Relaxed surfaces of CoBi3 (R32)

Miller indices refer to the conventional cell with roughly a = 4.3 Å, c = 147.5 Å. A slab's termination, or an adsorbate's site, needn't be the most stable one. Unless it was free, the lattice is the bulk crystal's, which may come from another functional.

A (0001) slab (21 Bi and 7 Co atoms, net moment 13.3 μB), relaxed in r2SCAN+rVV10 with the first 19 atoms held:
28
Lattice="4.3469 0 0 -2.1734 3.7645 0 0 0 60.8788" pbc="T T F"
Bi 0 0 13.223
Bi 2.173 1.255 15.765
Bi 0 2.51 17.499
Bi 0 0 19.927
Bi 2.173 1.255 21.741
Bi 0 2.51 23.962
Bi 0 0 25.946
Bi 2.173 1.255 27.929
Bi 0 2.51 30.15
Bi 0 0 31.965
Bi 2.173 1.255 34.393
Bi 0 2.51 36.127
Bi 0 0 38.668
Bi 2.173 1.255 40.375
Bi 0 2.51 42.947
Bi 0 0 44.661
Bi 2.173 1.255 47.383
Co 0 0 48.656
Co 0 2.51 48.651
Bi 0 0 7.203
Bi 2.173 1.255 8.892
Bi 0 2.51 11.531
Co 2.864 0.056 50.519
Co 0.79 1.256 50.519
Co 2.866 2.452 50.519
Co 0 0 52.381
Co 0 2.51 52.381
Bi 2.173 1.255 53.584
